Relaxed surfaces of H3P7O9 (P-1)

Miller indices refer to the conventional cell with roughly a = 5.8 Å, b = 13.7 Å, c = 17.2 Å, alpha = 82.3°, beta = 83.3°, gamma = 83.3°. A slab's termination, or an adsorbate's site, needn't be the most stable one. Unless it was free, the lattice is the bulk crystal's, which may come from another functional.

A (001) slab (12 H, 36 O and 28 P atoms), relaxed in r2SCAN with the first 27 atoms held:
76
Lattice="5.9086 0 0 1.8059 13.641 0 0 0 26.728" pbc="T T F"
O 3.187 2.366 12.73
O 3.81 6.953 12.769
O 4.392 11.476 12.802
H 2.487 3.092 12.945
H 3.1 7.67 12.993
H 3.689 12.197 13.024
O 1.518 4.147 13.313
O 2.123 8.7 13.351
O 2.718 13.242 13.386
O 4.405 0.414 13.534
O 5.014 4.971 13.516
O 5.617 9.51 13.546
O 5.521 2.577 13.67
O 6.137 7.12 13.735
O 6.724 11.669 13.758
P 4.072 1.927 13.889
P 4.682 6.472 13.92
P 5.275 11.008 13.95
P 6.161 3.981 14.037
P 6.77 8.533 14.079
P 7.354 13.083 14.098
O 3.613 2.141 15.264
O 4.211 6.64 15.297
O 4.81 11.175 15.329
O 6.294 4.146 15.545
O 6.903 8.722 15.584
O 7.469 13.288 15.601
P 3.474 3.344 6.428
P 5.064 1.838 6.546
P 2.959 1.217 6.568
P 4.558 10.182 7.538
P 6.146 8.673 7.625
P 4.041 8.054 7.653
P 6.561 5.019 8.175
P 7.512 12.295 8.247
P 3.813 2.252 8.295
P 4.91 9.067 9.389
P 0.982 3.738 9.918
P 2.57 13.368 9.891
P 5.308 5.258 9.953
P 1.511 5.861 10.007
P 6.348 12.851 10.014
P 1.963 11.277 10.153
H 5.534 4.083 16.22
H 6.14 8.65 16.258
H 6.708 13.194 16.276
H 2.616 2.032 16.368
H 3.198 6.557 16.383
H 3.799 11.117 16.413
O 1.857 1.937 17.042
O 2.434 6.482 17.055
O 3.033 11.055 17.085
O 4.54 4.027 17.331
O 5.131 8.572 17.345
O 5.711 13.085 17.358
P 1.974 2.135 18.547
P 2.566 6.677 18.559
P 3.166 11.23 18.591
P 4.062 4.201 18.704
P 4.653 8.742 18.719
P 5.254 13.288 18.736
O 2.609 3.547 18.889
O 3.199 8.091 18.899
O 3.805 12.637 18.95
O 3.117 1.157 19.102
O 3.719 5.703 19.097
O 4.315 10.244 19.117
O 0.705 1.977 19.265
O 1.304 6.516 19.289
O 1.904 11.066 19.321
H 5.64 3.016 19.636
H 6.231 7.553 19.651
H 6.842 12.114 19.673
O 4.93 3.73 19.862
O 5.521 8.266 19.876
O 6.139 12.838 19.89
